Relaxed structures: P6/mmm NbAu2(10-10) on P212121 BaSiO3(001)

2 cells of NbAu2(10-10) on 1 of BaSiO3(001), with [1-210] along [100]; the film is strained by +2.0% and −1.7% in the plane and +0.5% along its normal. The learned potential PET-MAD placed the film on the substrate, for up to three pairs of terminations. DFT then relaxed up to 6 Å on each side of the interface, with the rest of the substrate held and the rest of the film rigid, and the same atoms of each slab alone.

The interface (12 Au, 6 Ba, 6 Nb, 18 O and 6 Si atoms), relaxed in r2SCAN+rVV10:
48
Lattice="4.5694 0 0 0 5.5765 0 0 0 43.2" pbc="T T F"
O 3.473 2.272 7.115
Ba 1.258 3.793 7.406
O 3.467 5.154 7.903
Si 3.771 1.128 8.172
O 0.84 1.173 8.553
O 3.126 1.515 9.682
Si 1.502 1.656 10
O 1.205 3.227 10.19
Ba 3.545 4.535 10.856
O 1.159 0.664 11.205
O 3.412 3.43 13.239
Ba 1.054 1.756 13.562
O 3.398 0.448 14.15
Si 3.098 4.471 14.413
O 1.476 4.358 14.782
O 3.761 4.007 15.871
Si 0.814 3.893 16.24
O 1.114 2.341 16.503
Ba 3.339 1.032 17.091
O 1.127 4.935 17.414
O 3.468 2.15 19.497
Ba 1.267 3.778 19.729
O 3.519 5.109 20.218
Si 3.779 1.056 20.626
O 0.811 1.257 21.047
O 3.088 1.39 22.099
Si 1.504 1.293 22.561
Ba 3.509 4.078 23.188
O 1.168 2.639 23.349
O 1.205 5.521 23.354
Nb 1.194 2.773 25.527
Nb 1.197 5.385 25.53
Au 3.479 1.292 26.303
Au 3.48 4.079 26.581
Au 1.195 1.29 28
Au 1.196 4.078 28.077
Nb 3.481 2.66 29.322
Nb 3.481 5.496 29.321
Au 1.196 1.291 30.709
Au 1.196 4.079 30.709
Au 3.48 1.286 32.029
Au 3.48 4.074 32.029
Nb 1.2 2.685 33.406
Nb 1.2 5.473 33.406
Au 3.482 1.292 34.695
Au 3.482 4.08 34.695
Au 1.196 1.3 36.088
Au 1.196 4.088 36.088

The slab of P212121 BaSiO3(001) alone (6 Ba, 18 O and 6 Si atoms), relaxed in r2SCAN+rVV10:
30
Lattice="4.5694 0 0 0 5.5765 0 0 0 30.24" pbc="T T F"
O 3.473 2.272 6.91
Ba 1.258 3.793 7.2
O 3.467 5.154 7.697
Si 3.771 1.128 7.966
O 0.84 1.173 8.347
O 3.126 1.515 9.476
Si 1.502 1.656 9.795
O 1.205 3.227 9.984
Ba 3.545 4.535 10.65
O 1.159 0.664 10.999
O 3.412 3.43 13.034
Ba 1.054 1.756 13.357
O 3.398 0.448 13.944
Si 3.098 4.471 14.208
O 1.476 4.358 14.576
O 3.761 4.007 15.666
Si 0.814 3.893 16.035
O 1.114 2.341 16.298
Ba 3.339 1.032 16.885
O 1.127 4.935 17.208
O 3.453 2.128 19.244
Ba 1.262 3.819 19.585
O 3.491 5.131 20.256
Si 3.789 1.125 20.445
O 0.844 1.265 20.767
O 3.126 1.609 21.893
Si 1.487 1.662 22.272
O 1.184 3.217 22.527
Ba 3.535 4.561 23.023
O 1.187 0.531 23.342

The strained slab of P6/mmm NbAu2(10-10) alone (12 Au and 6 Nb atoms), relaxed in r2SCAN+rVV10:
18
Lattice="4.5694 0 0 0 5.5765 0 0 0 24" pbc="T T F"
Nb 1.22 2.695 6.738
Nb 1.22 5.478 6.738
Au 3.505 1.298 7.597
Au 3.505 4.086 7.601
Au 1.22 1.299 9.184
Au 1.22 4.087 9.185
Nb 3.505 2.694 10.477
Nb 3.504 5.483 10.477
Au 1.22 1.304 11.851
Au 1.22 4.092 11.851
Au 3.504 1.299 13.171
Au 3.504 4.087 13.171
Nb 1.224 2.698 14.549
Nb 1.224 5.486 14.549
Au 3.506 1.305 15.838
Au 3.506 4.093 15.838
Au 1.22 1.313 17.23
Au 1.22 4.101 17.23

The interface (12 Au, 6 Ba, 6 Nb, 18 O and 6 Si atoms), relaxed in r2SCAN+rVV10:
48
Lattice="4.5694 0 0 0 5.5765 0 0 0 43.2" pbc="T T F"
O 3.473 2.272 7.146
Ba 1.258 3.793 7.437
O 3.467 5.154 7.933
Si 3.771 1.128 8.203
O 0.84 1.173 8.584
O 3.126 1.515 9.713
Si 1.502 1.656 10.031
O 1.205 3.227 10.22
Ba 3.545 4.535 10.887
O 1.159 0.664 11.236
O 3.412 3.43 13.27
Ba 1.054 1.756 13.593
O 3.398 0.448 14.181
Si 3.098 4.471 14.444
O 1.476 4.358 14.813
O 3.761 4.007 15.902
Si 0.814 3.893 16.271
O 1.114 2.341 16.534
Ba 3.339 1.032 17.122
O 1.127 4.935 17.445
O 3.438 2.143 19.478
Ba 1.269 3.831 19.802
O 3.512 5.128 20.392
Si 3.784 1.111 20.654
O 0.835 1.318 20.973
O 3.114 1.553 22.11
Si 1.496 1.476 22.5
O 1.147 2.903 23.117
O 1.193 0.145 23.316
Ba 3.498 4.284 23.356
Au 1.196 2.896 25.647
Au 1.202 0.129 25.678
Au 3.483 1.509 26.812
Au 3.485 4.293 26.843
Nb 1.199 0.107 28.32
Nb 1.199 2.896 28.303
Au 3.484 1.5 29.559
Au 3.484 4.287 29.573
Au 1.199 1.501 30.962
Au 1.199 4.289 30.962
Nb 3.483 0.101 32.291
Nb 3.483 2.889 32.291
Au 1.198 1.491 33.61
Au 1.198 4.279 33.61
Au 3.484 1.489 35.238
Au 3.484 4.277 35.238
Nb 1.199 0.094 36.037
Nb 1.199 2.882 36.037

The strained slab of P6/mmm NbAu2(10-10) alone (12 Au and 6 Nb atoms), relaxed in r2SCAN+rVV10:
18
Lattice="4.5694 0 0 0 5.5765 0 0 0 24" pbc="T T F"
Au 1.197 0.082 6.827
Au 1.197 2.87 6.826
Au 3.482 1.477 7.967
Au 3.482 4.266 7.967
Nb 1.196 0.086 9.477
Nb 1.196 2.875 9.477
Au 3.481 1.479 10.711
Au 3.481 4.268 10.711
Au 1.196 1.482 12.107
Au 1.196 4.271 12.107
Nb 3.479 0.082 13.436
Nb 3.479 2.87 13.436
Au 1.195 1.472 14.755
Au 1.195 4.261 14.755
Au 3.481 1.47 16.384
Au 3.481 4.259 16.384
Nb 1.195 0.075 17.182
Nb 1.195 2.864 17.182

The interface (12 Au, 6 Ba, 6 Nb, 18 O and 6 Si atoms), relaxed in r2SCAN+rVV10:
48
Lattice="4.5694 0 0 0 5.5765 0 0 0 43.2" pbc="T T F"
O 3.473 2.272 6.781
Ba 1.258 3.793 7.072
O 3.467 5.154 7.568
Si 3.771 1.128 7.838
O 0.84 1.173 8.218
O 3.126 1.515 9.347
Si 1.502 1.656 9.666
O 1.205 3.227 9.855
Ba 3.545 4.535 10.521
O 1.159 0.664 10.871
O 3.412 3.43 12.905
Ba 1.054 1.756 13.228
O 3.398 0.448 13.816
Si 3.098 4.471 14.079
O 1.476 4.358 14.448
O 3.761 4.007 15.537
Si 0.814 3.893 15.906
O 1.114 2.341 16.169
Ba 3.339 1.032 16.757
O 1.127 4.935 17.08
O 3.489 2.089 19.137
Ba 1.273 3.779 19.429
O 3.505 5.072 20.064
Si 3.811 1.049 20.307
O 0.868 1.155 20.654
O 3.154 1.509 21.771
Si 1.528 1.662 22.099
O 1.248 3.229 22.266
Ba 3.603 4.46 22.95
O 1.147 0.619 23.257
Au 2.079 0.978 25.294
Au 1.265 3.734 25.704
Nb 3.551 2.382 27.122
Nb 3.554 5.105 27.139
Au 1.246 0.961 28.163
Au 1.297 3.75 28.401
Au 3.543 0.961 29.689
Au 3.581 3.749 29.748
Nb 1.282 2.356 31.06
Nb 1.282 5.144 31.06
Au 3.566 0.959 32.389
Au 3.566 3.747 32.389
Au 1.281 0.967 33.74
Au 1.281 3.755 33.74
Nb 3.564 2.355 35.053
Nb 3.564 5.144 35.053
Au 1.281 0.964 36.452
Au 1.281 3.752 36.452

The strained slab of P6/mmm NbAu2(10-10) alone (12 Au and 6 Nb atoms), relaxed in r2SCAN+rVV10:
18
Lattice="4.5694 0 0 0 5.5765 0 0 0 24" pbc="T T F"
Au 1.321 0.971 6.558
Au 1.321 3.76 6.558
Nb 3.605 2.364 8.022
Nb 3.605 5.153 8.022
Au 1.32 0.97 9.278
Au 1.32 3.758 9.278
Au 3.605 0.971 10.662
Au 3.605 3.759 10.662
Nb 1.32 2.365 12.003
Nb 1.32 5.153 12.003
Au 3.604 0.967 13.332
Au 3.604 3.756 13.332
Au 1.319 0.976 14.684
Au 1.319 3.764 14.684
Nb 3.602 2.364 15.996
Nb 3.602 5.152 15.996
Au 1.318 0.973 17.396
Au 1.318 3.761 17.396
